Relaxed structures from a DFT study of these cases:
- tetrakis(ethylmethylamido)hafnium adsorbed on a full inhibitor layer of acetylacetone (enol) (bound by Hacac → C5H7O2* + ½ H2; 2.5 per nm²) on bare Ru(0001)
- the reaction [C5H6O2]H* + Hf(NEtMe)4 → [C5H6O2]Hf(NEtMe)3* + HNEtMe (Hf(NEtMe)4 = tetrakis(ethylmethylamido)hafnium) at a full inhibitor layer of acetylacetone (enol) (bound by Hacac → C5H7O2* + ½ H2; 2.5 per nm²) on bare Ru(0001)
- the reaction Hf(NEtMe)4 → C12H31HfN4* + H* (by C-H scission; Hf(NEtMe)4 = tetrakis(ethylmethylamido)hafnium) at a full inhibitor layer of acetylacetone (enol) (bound by Hacac → C5H7O2* + ½ H2; 2.5 per nm²) on bare Ru(0001)
- the reaction Hf(NEtMe)4 → Hf(NEtMe)3* + NEtMe* (Hf(NEtMe)4 = tetrakis(ethylmethylamido)hafnium) at a full inhibitor layer of acetylacetone (enol) (bound by Hacac → C5H7O2* + ½ H2; 2.5 per nm²) on bare Ru(0001)
- tetrakis(ethylmethylamido)hafnium adsorbed on a full inhibitor layer of acetylacetone (enol) (bound by Hacac → C5H7O2* + ½ H2; 2.5 per nm²), less one molecule per cell, on bare Ru(0001)
- the reaction [C5H6O2]H* + Hf(NEtMe)4 → [C5H6O2]Hf(NEtMe)3* + HNEtMe (Hf(NEtMe)4 = tetrakis(ethylmethylamido)hafnium) at a full inhibitor layer of acetylacetone (enol) (bound by Hacac → C5H7O2* + ½ H2; 2.5 per nm²), less one molecule per cell, on bare Ru(0001)
- the reaction Hf(NEtMe)4 → C12H31HfN4* + H* (by C-H scission; Hf(NEtMe)4 = tetrakis(ethylmethylamido)hafnium) at a full inhibitor layer of acetylacetone (enol) (bound by Hacac → C5H7O2* + ½ H2; 2.5 per nm²), less one molecule per cell, on bare Ru(0001)
- the reaction Hf(NEtMe)4 → Hf(NEtMe)3* + NEtMe* (Hf(NEtMe)4 = tetrakis(ethylmethylamido)hafnium) at a full inhibitor layer of acetylacetone (enol) (bound by Hacac → C5H7O2* + ½ H2; 2.5 per nm²), less one molecule per cell, on bare Ru(0001)

They can include metastable forms and reference structures, such as a clean host or a free molecule. Learned potentials proposed many of the starting structures, and made any amorphous part.

A slab (C20H28O8Ru100), relaxed in r2SCAN+rVV10 with the first 50 atoms held:
156
Lattice="13.485 0 0 -6.7425 11.6784 0 0 0 27.5" pbc="T T F"
Ru 0 1.557 6
Ru 2.697 1.557 6
Ru 5.394 1.557 6
Ru 8.091 1.557 6
Ru 10.788 1.557 6
Ru -1.349 3.893 6
Ru 1.348 3.893 6
Ru 4.045 3.893 6
Ru 6.742 3.893 6
Ru 9.439 3.893 6
Ru -2.697 6.229 6
Ru 0 6.229 6
Ru 2.697 6.229 6
Ru 5.394 6.229 6
Ru 8.091 6.229 6
Ru -4.046 8.564 6
Ru -1.349 8.564 6
Ru 1.348 8.564 6
Ru 4.045 8.564 6
Ru 6.742 8.564 6
Ru -5.394 10.9 6
Ru -2.697 10.9 6
Ru 0 10.9 6
Ru 2.697 10.9 6
Ru 5.394 10.9 6
Ru 1.348 0.779 8.126
Ru 4.045 0.779 8.126
Ru 6.742 0.779 8.126
Ru 9.439 0.779 8.126
Ru 12.136 0.779 8.126
Ru 0 3.114 8.126
Ru 2.697 3.114 8.126
Ru 5.394 3.114 8.126
Ru 8.091 3.114 8.126
Ru 10.788 3.114 8.126
Ru -1.349 5.45 8.126
Ru 1.348 5.45 8.126
Ru 4.045 5.45 8.126
Ru 6.742 5.45 8.126
Ru 9.439 5.45 8.126
Ru -2.697 7.786 8.126
Ru 0 7.786 8.126
Ru 2.697 7.786 8.126
Ru 5.394 7.786 8.126
Ru 8.091 7.786 8.126
Ru -4.046 10.121 8.126
Ru -1.349 10.121 8.126
Ru 1.348 10.121 8.126
Ru 4.045 10.121 8.126
Ru 6.742 10.121 8.126
Ru 2.686 1.555 10.245
Ru 5.402 1.552 10.241
Ru 8.088 1.558 10.239
Ru 4.029 3.893 10.246
Ru 9.444 3.9 10.25
Ru -2.706 6.227 10.244
Ru 0.013 6.216 10.25
Ru 5.397 6.225 10.243
Ru 1.347 8.561 10.24
Ru -2.693 10.886 10.233
Ru -0.005 10.897 10.237
Ru 2.707 10.893 10.232
Ru 0 1.553 10.278
Ru 10.794 1.555 10.256
Ru -1.343 3.886 10.253
Ru 1.356 3.892 10.264
Ru 6.742 3.896 10.251
Ru 2.705 6.214 10.251
Ru 8.09 6.241 10.253
Ru -4.048 8.554 10.254
Ru -1.347 8.569 10.25
Ru 4.047 8.563 10.274
Ru 6.743 8.563 10.281
Ru -5.399 10.907 10.265
Ru 5.398 10.912 10.269
Ru 4.075 0.783 12.287
Ru 6.74 0.776 12.275
Ru 9.372 0.754 12.268
Ru 2.736 3.038 12.336
Ru 0.02 3.118 12.292
Ru 5.45 3.101 12.259
Ru 8.047 3.12 12.261
Ru 10.757 3.123 12.316
Ru -1.329 5.448 12.262
Ru 6.758 5.413 12.28
Ru 9.462 5.422 12.344
Ru -2.645 7.774 12.288
Ru -0.009 7.805 12.261
Ru 2.664 7.8 12.287
Ru 5.385 7.758 12.318
Ru -4.007 10.115 12.288
Ru -1.302 10.138 12.274
Ru 1.297 10.118 12.264
Ru 4.016 10.108 12.338
Ru 6.732 10.117 12.298
Ru 1.36 0.766 12.356
Ru 12.134 0.804 12.392
Ru 1.303 5.463 12.368
Ru 8.082 7.824 12.431
Ru 4.102 5.381 12.453
H 4.189 0.867 14.094
C 3.665 1.934 14.14
O 9.391 0.67 14.382
C 4.827 5.889 14.447
C 2.337 6.314 14.44
O 2.573 7.623 14.384
O -2.695 7.666 14.398
C 8.291 8.956 14.436
H 6.765 10.495 14.389
C 3.788 11.652 14.441
O 1.587 0.872 14.54
H 9.838 1.974 14.5
C 11.754 2.139 14.497
O 10.539 2.776 14.47
C 3.482 5.428 14.534
C 9.833 5.487 14.499
C 1.018 5.805 14.543
C -3.784 6.903 14.458
O 5.044 7.296 14.495
H -3.284 9.081 14.537
O -4.045 9.758 14.457
C 3.715 10.233 14.501
C 11.767 0.72 14.551
C 8.419 7.554 14.573
H 4.093 7.668 14.555
H 4.417 2.532 14.661
H 6.881 5.179 14.652
H 0.313 2.752 14.83
H -2.661 5.151 14.782
H 0.25 6.523 14.823
H 2.743 9.857 14.805
H -0.912 4.035 14.936
C 2.514 1.673 14.967
H 3.297 4.447 14.951
H 0.939 4.838 15.022
H 9.039 4.925 14.982
H 7.6 7.017 15.027
H 4.547 9.745 14.995
C 7.118 9.653 15.018
H 12.595 0.252 15.054
C -0.7 2.991 15.15
C 5.913 5.146 15.17
H 6.31 8.947 15.176
H 5.659 4.092 15.267
H 0.837 0.587 15.954
H 7.406 10.109 15.972
H -0.753 2.843 16.236
H 6.049 5.579 16.17
C 2.455 2.188 16.303
H 3.214 2.888 16.622
O 0.685 0.771 16.927
C 1.575 1.713 17.233
C 1.527 2.15 18.649
H 0.531 2.535 18.883
H 2.267 2.92 18.853
H 1.7 1.296 19.309

A slab (C32H60HfN4O8Ru100), relaxed in r2SCAN+rVV10 with the first 50 atoms held:
205
Lattice="13.485 0 0 -6.7425 11.6784 0 0 0 30" pbc="T T F"
Ru 0 1.557 6
Ru 2.697 1.557 6
Ru 5.394 1.557 6
Ru 8.091 1.557 6
Ru 10.788 1.557 6
Ru -1.349 3.893 6
Ru 1.348 3.893 6
Ru 4.045 3.893 6
Ru 6.742 3.893 6
Ru 9.439 3.893 6
Ru -2.697 6.229 6
Ru 0 6.229 6
Ru 2.697 6.229 6
Ru 5.394 6.229 6
Ru 8.091 6.229 6
Ru -4.046 8.564 6
Ru -1.349 8.564 6
Ru 1.348 8.564 6
Ru 4.045 8.564 6
Ru 6.742 8.564 6
Ru -5.394 10.9 6
Ru -2.697 10.9 6
Ru 0 10.9 6
Ru 2.697 10.9 6
Ru 5.394 10.9 6
Ru 1.348 0.779 8.126
Ru 4.045 0.779 8.126
Ru 6.742 0.779 8.126
Ru 9.439 0.779 8.126
Ru 12.136 0.779 8.126
Ru 0 3.114 8.126
Ru 2.697 3.114 8.126
Ru 5.394 3.114 8.126
Ru 8.091 3.114 8.126
Ru 10.788 3.114 8.126
Ru -1.349 5.45 8.126
Ru 1.348 5.45 8.126
Ru 4.045 5.45 8.126
Ru 6.742 5.45 8.126
Ru 9.439 5.45 8.126
Ru -2.697 7.786 8.126
Ru 0 7.786 8.126
Ru 2.697 7.786 8.126
Ru 5.394 7.786 8.126
Ru 8.091 7.786 8.126
Ru -4.046 10.121 8.126
Ru -1.349 10.121 8.126
Ru 1.348 10.121 8.126
Ru 4.045 10.121 8.126
Ru 6.742 10.121 8.126
Ru 0 1.554 10.244
Ru 2.682 1.558 10.24
Ru 5.398 1.561 10.246
Ru 1.355 3.898 10.241
Ru -2.705 6.227 10.25
Ru 2.709 6.218 10.248
Ru 5.396 6.224 10.239
Ru 1.351 8.575 10.247
Ru -2.697 10.895 10.249
Ru 0.013 10.914 10.242
Ru 2.714 10.903 10.225
Ru 5.378 10.901 10.248
Ru 10.785 1.549 10.254
Ru 8.1 1.551 10.264
Ru -1.343 3.892 10.252
Ru 4.03 3.897 10.256
Ru 6.75 3.895 10.256
Ru 9.441 3.897 10.257
Ru 0.012 6.218 10.259
Ru 8.094 6.237 10.258
Ru -4.047 8.555 10.252
Ru -1.347 8.568 10.25
Ru 4.044 8.557 10.267
Ru 6.742 8.559 10.274
Ru -5.4 10.897 10.254
Ru 1.309 0.761 12.308
Ru 4.025 0.797 12.289
Ru 6.699 0.787 12.297
Ru 12.137 0.773 12.278
Ru 2.717 3.041 12.341
Ru -0.01 3.106 12.272
Ru 5.415 3.124 12.254
Ru 8.092 3.117 12.323
Ru 10.845 3.103 12.274
Ru -1.326 5.428 12.271
Ru 6.75 5.427 12.276
Ru -2.648 7.778 12.297
Ru -0.007 7.781 12.255
Ru 2.677 7.818 12.3
Ru 5.375 7.77 12.319
Ru -4.018 10.118 12.286
Ru -1.344 10.133 12.264
Ru 1.305 10.107 12.319
Ru 4.061 10.132 12.285
Ru 6.683 10.13 12.303
Ru 9.481 5.425 12.354
Ru 1.309 5.465 12.364
Ru 8.079 7.805 12.39
Ru 9.492 0.811 12.476
Ru 4.098 5.388 12.459
H 3.863 0.932 14.182
C 3.365 1.975 14.204
H 6.629 10.59 14.262
O 6.762 0.679 14.415
O 1.32 0.801 14.401
C 4.823 5.874 14.445
O 2.594 7.627 14.414
O -2.765 7.73 14.419
C 8.218 9.029 14.4
C 9.405 1.735 14.459
O 8.31 2.644 14.52
C 3.472 5.426 14.535
C 9.776 5.546 14.527
C 0.994 5.846 14.534
C 2.332 6.317 14.457
C -3.858 6.963 14.459
O 5.061 7.28 14.521
C 8.339 7.619 14.536
H -3.358 9.096 14.543
O -4.106 9.803 14.457
C 0.757 10.088 14.451
C 1.028 11.489 14.455
C 9.117 0.337 14.569
H 7.504 2.026 14.59
H 11.034 3.178 14.607
H 6.877 5.146 14.616
H 4.109 7.657 14.571
H -0.279 9.837 14.7
C 2.07 1.738 14.844
H 4.046 2.583 14.803
H 0.247 6.597 14.79
H 3.292 4.438 14.93
H -2.717 5.245 14.857
H 1.49 9.417 14.888
C 7.025 9.759 14.906
H 0.825 4.867 14.973
H 8.971 4.977 14.985
H 7.503 7.081 14.955
H 3.139 11.353 14.96
C 10.616 2.309 15.135
C 5.906 5.094 15.132
H 6.223 9.068 15.136
H 11.416 1.569 15.195
H 5.642 4.037 15.179
H 7.336 10.33 15.789
C 1.669 2.503 15.986
H 10.344 2.653 16.142
H 2.2 3.428 16.165
H 6.052 5.473 16.153
H 4.418 9.106 16.494
H 5.101 11.3 16.478
H 3.016 10.128 16.747
H -3.994 11.509 16.78
H -1.59 11.2 16.851
C 0.801 2.123 16.975
H 7.349 7.321 17.048
H -3.447 8.322 17.049
O 0.205 0.956 17.065
C 3.952 9.786 17.209
H 5.945 8.335 17.292
N 4.858 10.943 17.402
H 3.508 1.229 17.522
H 9.346 6.777 17.545
H 9.91 0.55 17.599
C 3.276 0.165 17.686
C 6.836 7.953 17.78
C -2.148 11.078 17.783
H 0.954 4.063 17.918
C -3.69 7.701 17.914
H -2.31 10.013 17.948
C 10.871 0.35 18.088
H 11.473 1.256 18.066
C 0.539 3.074 18.108
H -0.538 3.172 18.27
H 3.085 8.15 18.289
N 7.68 9.024 18.27
H -2.755 7.432 18.41
Hf -6.246 11.035 18.418
C 3.634 9.068 18.506
H 6.512 7.292 18.602
H -1.523 11.459 18.593
N 2.375 0.028 18.83
C -4.601 8.455 18.882
H 0.978 2.678 19.029
H 4.544 8.806 19.048
H 10.695 0.069 19.124
H 3.011 9.677 19.162
H -4.038 9.265 19.347
H 8.582 7.768 19.692
H 3.383 1.513 19.945
C 2.962 0.5 20.062
H -0.623 1.543 20.152
N 6.457 11.15 20.281
H -2.963 11.535 20.417
H 6.359 9.1 20.611
H 2.209 0.533 20.851
C 12.82 0.734 20.885
C 6.303 10.023 21.193
H 11.792 0.699 21.276
H 5.298 10.057 21.645
H -0.011 1.023 21.719
H -5.133 9.879 21.861
C 7.355 9.969 22.297
H 7.184 9.107 22.945
H -6.149 10.862 22.923

A slab (C29H51HfN3O8Ru100), relaxed in r2SCAN+rVV10 with the first 50 atoms held:
192
Lattice="13.485 0 0 -6.7425 11.6784 0 0 0 30" pbc="T T F"
Ru 0 1.557 6
Ru 2.697 1.557 6
Ru 5.394 1.557 6
Ru 8.091 1.557 6
Ru 10.788 1.557 6
Ru -1.349 3.893 6
Ru 1.348 3.893 6
Ru 4.045 3.893 6
Ru 6.742 3.893 6
Ru 9.439 3.893 6
Ru -2.697 6.229 6
Ru 0 6.229 6
Ru 2.697 6.229 6
Ru 5.394 6.229 6
Ru 8.091 6.229 6
Ru -4.046 8.564 6
Ru -1.349 8.564 6
Ru 1.348 8.564 6
Ru 4.045 8.564 6
Ru 6.742 8.564 6
Ru -5.394 10.9 6
Ru -2.697 10.9 6
Ru 0 10.9 6
Ru 2.697 10.9 6
Ru 5.394 10.9 6
Ru 1.348 0.779 8.126
Ru 4.045 0.779 8.126
Ru 6.742 0.779 8.126
Ru 9.439 0.779 8.126
Ru 12.136 0.779 8.126
Ru 0 3.114 8.126
Ru 2.697 3.114 8.126
Ru 5.394 3.114 8.126
Ru 8.091 3.114 8.126
Ru 10.788 3.114 8.126
Ru -1.349 5.45 8.126
Ru 1.348 5.45 8.126
Ru 4.045 5.45 8.126
Ru 6.742 5.45 8.126
Ru 9.439 5.45 8.126
Ru -2.697 7.786 8.126
Ru 0 7.786 8.126
Ru 2.697 7.786 8.126
Ru 5.394 7.786 8.126
Ru 8.091 7.786 8.126
Ru -4.046 10.121 8.126
Ru -1.349 10.121 8.126
Ru 1.348 10.121 8.126
Ru 4.045 10.121 8.126
Ru 6.742 10.121 8.126
Ru 0.001 1.556 10.248
Ru 2.683 1.56 10.239
Ru 5.398 1.563 10.243
Ru 1.355 3.897 10.243
Ru -2.708 6.228 10.25
Ru 2.709 6.22 10.247
Ru 5.399 6.224 10.237
Ru 1.351 8.574 10.247
Ru -2.699 10.895 10.249
Ru 0.013 10.913 10.239
Ru 2.714 10.903 10.224
Ru 5.381 10.901 10.249
Ru 8.102 1.551 10.263
Ru 10.785 1.551 10.252
Ru -1.342 3.891 10.253
Ru 4.03 3.898 10.256
Ru 6.751 3.896 10.258
Ru 9.441 3.897 10.256
Ru 0.012 6.218 10.259
Ru 8.092 6.24 10.259
Ru -4.051 8.553 10.257
Ru -1.349 8.567 10.25
Ru 4.043 8.558 10.269
Ru 6.747 8.564 10.271
Ru -5.403 10.899 10.251
Ru 1.309 0.761 12.315
Ru 4.03 0.797 12.285
Ru 6.697 0.788 12.29
Ru 12.142 0.767 12.282
Ru 2.72 3.043 12.344
Ru -0.011 3.108 12.275
Ru 5.415 3.126 12.252
Ru 8.095 3.114 12.324
Ru 10.844 3.103 12.274
Ru -1.328 5.427 12.271
Ru 6.753 5.43 12.28
Ru -2.65 7.778 12.295
Ru -0.006 7.779 12.254
Ru 2.68 7.819 12.298
Ru 5.385 7.78 12.316
Ru -4.029 10.117 12.286
Ru -1.345 10.134 12.262
Ru 1.3 10.106 12.315
Ru 4.073 10.133 12.287
Ru 6.681 10.131 12.286
Ru 4.095 5.391 12.448
Ru 9.483 5.423 12.35
Ru 1.312 5.468 12.362
Ru 8.067 7.833 12.438
Ru 9.49 0.81 12.464
H 3.906 0.923 14.18
C 3.423 1.971 14.205
O 6.735 0.673 14.402
O 1.361 0.835 14.402
C 4.845 5.883 14.426
O 2.617 7.642 14.413
O -2.737 7.724 14.41
C 8.211 9.003 14.441
O -4.112 9.799 14.441
C 0.715 10.074 14.435
C 0.993 11.474 14.437
C 9.087 0.307 14.549
C 9.392 1.701 14.466
O 8.308 2.625 14.523
C 3.494 5.44 14.531
C 9.819 5.532 14.516
C 1.014 5.865 14.529
C 2.356 6.334 14.457
C -3.823 6.951 14.465
O 5.09 7.285 14.492
H -3.356 9.115 14.532
H 7.496 2.02 14.589
H 6.901 5.137 14.555
C 8.37 7.593 14.577
H 4.148 7.671 14.568
H 11.001 3.143 14.704
H -0.324 9.826 14.675
H 6.875 10.693 14.749
C 2.122 1.772 14.83
H 4.112 2.583 14.79
H -2.666 5.233 14.824
H 0.272 6.619 14.789
H 3.318 4.45 14.92
H 1.442 9.404 14.885
H 3.097 11.31 14.935
H 0.843 4.888 14.968
H 9.028 4.956 14.988
H 7.56 7.046 15.036
C 5.938 5.097 15.092
H 11.404 1.498 15.178
C 10.601 2.236 15.174
H 5.667 4.042 15.151
H 6.197 9.083 15.168
C 7.091 9.698 15.151
C 1.691 2.598 15.926
H 2.251 3.504 16.115
H 6.113 5.48 16.105
H 10.334 2.496 16.208
H 7.431 9.837 16.193
H 4.011 9.711 16.358
H -2.296 9.903 16.639
O -0.049 1.236 16.786
C 0.628 2.376 16.752
H -4.172 11.431 16.811
H 4.15 11.404 16.833
H -3.738 8.927 16.961
H 4.475 7.561 17.131
C 4.078 10.382 17.227
H 6.228 7.647 17.317
H -0.865 3.738 17.38
C -3.067 9.681 17.38
C 0.142 3.438 17.69
H 0.783 4.318 17.676
C -3.833 10.951 17.737
H 3.124 10.313 17.773
C 5.283 7.609 17.863
N 5.211 10.101 18.083
Hf 6.666 11.493 18.204
H -3.142 11.658 18.226
H -2.574 9.25 18.253
H 5.256 6.688 18.45
N -4.993 10.725 18.595
H 0.055 3.052 18.708
C 5.146 8.826 18.773
H 4.197 8.759 19.33
H 5.948 8.801 19.52
H -4.389 9.019 19.718
H 10.918 0.511 19.772
C -4.676 10.069 19.85
N 12.981 0.715 19.973
H 1.468 1.369 20.281
H -3.849 10.579 20.367
C 11.645 0.782 20.546
H -5.543 10.094 20.516
C 0.5 1.369 20.791
H 11.421 1.822 20.833
H 0.23 2.416 20.999
H 4.867 10.504 21.461
C 4.696 11.543 21.748
H 0.647 0.874 21.76
H 3.675 11.631 22.128
H 12.119 0.111 22.565

A slab (C27H53HfN4O6Ru100), relaxed in r2SCAN+rVV10 with the first 50 atoms held:
191
Lattice="13.485 0 0 -6.7425 11.6784 0 0 0 30" pbc="T T F"
Ru 0 1.557 6
Ru 2.697 1.557 6
Ru 5.394 1.557 6
Ru 8.091 1.557 6
Ru 10.788 1.557 6
Ru -1.349 3.893 6
Ru 1.348 3.893 6
Ru 4.045 3.893 6
Ru 6.742 3.893 6
Ru 9.439 3.893 6
Ru -2.697 6.229 6
Ru 0 6.229 6
Ru 2.697 6.229 6
Ru 5.394 6.229 6
Ru 8.091 6.229 6
Ru -4.046 8.564 6
Ru -1.349 8.564 6
Ru 1.348 8.564 6
Ru 4.045 8.564 6
Ru 6.742 8.564 6
Ru -5.394 10.9 6
Ru -2.697 10.9 6
Ru 0 10.9 6
Ru 2.697 10.9 6
Ru 5.394 10.9 6
Ru 1.348 0.779 8.126
Ru 4.045 0.779 8.126
Ru 6.742 0.779 8.126
Ru 9.439 0.779 8.126
Ru 12.136 0.779 8.126
Ru 0 3.114 8.126
Ru 2.697 3.114 8.126
Ru 5.394 3.114 8.126
Ru 8.091 3.114 8.126
Ru 10.788 3.114 8.126
Ru -1.349 5.45 8.126
Ru 1.348 5.45 8.126
Ru 4.045 5.45 8.126
Ru 6.742 5.45 8.126
Ru 9.439 5.45 8.126
Ru -2.697 7.786 8.126
Ru 0 7.786 8.126
Ru 2.697 7.786 8.126
Ru 5.394 7.786 8.126
Ru 8.091 7.786 8.126
Ru -4.046 10.121 8.126
Ru -1.349 10.121 8.126
Ru 1.348 10.121 8.126
Ru 4.045 10.121 8.126
Ru 6.742 10.121 8.126
Ru 2.692 1.553 10.245
Ru 5.393 1.561 10.248
Ru -1.345 3.893 10.247
Ru 1.355 3.897 10.242
Ru 4.041 3.895 10.243
Ru 2.709 6.22 10.248
Ru 5.397 6.225 10.238
Ru -1.354 8.568 10.247
Ru 1.352 8.57 10.246
Ru 0.013 10.911 10.238
Ru 2.714 10.904 10.226
Ru 8.101 1.549 10.261
Ru 0.002 1.554 10.25
Ru 10.786 1.552 10.251
Ru 6.745 3.893 10.257
Ru 9.437 3.898 10.255
Ru -2.712 6.23 10.252
Ru 0.009 6.218 10.258
Ru 8.091 6.242 10.263
Ru -4.054 8.561 10.262
Ru 4.044 8.557 10.274
Ru 6.745 8.566 10.278
Ru -5.4 10.901 10.255
Ru -2.706 10.905 10.259
Ru 5.382 10.903 10.255
Ru 1.322 0.791 12.291
Ru 4.031 0.786 12.288
Ru 6.701 0.773 12.287
Ru 12.164 0.773 12.292
Ru -0.01 3.094 12.276
Ru 2.685 3.093 12.275
Ru 5.396 3.106 12.262
Ru 8.087 3.107 12.322
Ru 10.84 3.106 12.274
Ru -1.334 5.431 12.271
Ru 6.749 5.428 12.281
Ru -2.654 7.779 12.299
Ru -0.011 7.787 12.251
Ru 2.677 7.805 12.306
Ru 5.38 7.775 12.327
Ru -4.037 10.144 12.313
Ru -1.349 10.129 12.258
Ru 1.309 10.096 12.317
Ru 4.073 10.131 12.291
Ru 6.691 10.153 12.302
Ru 9.478 5.422 12.352
Ru 1.302 5.458 12.367
Ru 8.065 7.836 12.441
Ru 9.502 0.809 12.469
Ru 4.093 5.371 12.456
O 6.776 0.609 14.382
C 4.84 5.833 14.432
O 2.596 7.558 14.412
O -2.748 7.722 14.417
C 1.05 11.426 14.432
C 9.382 1.702 14.467
H 4.38 2.255 14.476
O 8.28 2.604 14.521
H 1.964 2.757 14.534
H 6.902 5.083 14.509
C 3.495 5.359 14.544
C 9.807 5.532 14.516
C 1.013 5.77 14.545
C 2.349 6.246 14.46
C -3.835 6.952 14.47
O 5.068 7.237 14.52
C 8.21 9.004 14.472
O -4.112 9.795 14.486
C 0.793 10.026 14.451
C 9.124 0.298 14.56
H 3.947 0.528 14.618
H 7.483 1.98 14.574
H 4.122 7.611 14.594
C 8.36 7.595 14.587
H -3.356 9.105 14.556
H 1.648 1.042 14.697
H 10.995 3.146 14.699
H -0.237 9.761 14.702
H 6.8 10.652 14.656
H -2.678 5.234 14.827
H 0.265 6.512 14.82
H 1.538 9.371 14.89
H 3.336 4.374 14.975
H 0.856 4.788 14.98
H 9.016 4.957 14.988
H 7.544 7.043 15.03
H 3.149 11.335 14.982
C 5.952 5.057 15.073
C 4.157 1.452 15.216
H 11.349 1.508 15.249
C 10.566 2.263 15.191
H 5.679 4.004 15.166
H 6.208 9.07 15.231
C 7.081 9.712 15.157
C 1.842 1.956 15.313
H -0.218 2.505 15.491
H 5.063 1.251 15.78
N 3.049 1.8 16.061
C 0.617 2.259 16.149
H 6.167 5.464 16.07
H 10.264 2.566 16.202
H 7.422 9.988 16.163
H 0.336 1.4 16.763
H 0.783 3.113 16.815
H -1.173 10.773 17.014
H 2.037 4.906 17.111
H 6.904 2.062 17.178
H 4.278 6.044 17.228
H 2.913 7.163 17.297
H 0.422 11.468 17.297
H 5.919 3.383 17.807
C 3.428 6.362 17.834
C -0.429 10.988 17.785
H -4.123 11.001 17.856
Hf 3.338 2.087 18.087
C 6.326 2.396 18.053
C 2.475 5.193 18.071
H -0.08 10.04 18.2
N 5.253 1.486 18.41
H -5.801 10.948 18.383
N 3.084 4.018 18.666
H 1.64 5.537 18.705
C -4.782 11.195 18.711
H 3.807 6.776 18.769
C 5.718 0.192 18.88
H 7.034 2.532 18.885
N 2.092 0.892 19.154
H -0.358 2.199 19.185
H -1.869 11.348 19.343
H 12.841 0.479 19.468
H -4.509 10.486 19.506
H 6.466 0.336 19.677
C -0.237 1.39 19.908
C 3.604 4.247 20.004
H 4.461 4.932 20.023
C 1.236 1.229 20.277
H 3.95 3.304 20.449
H 1.59 2.168 20.715
H 2.831 4.656 20.672
H -0.834 1.627 20.791
H 1.335 0.462 21.061
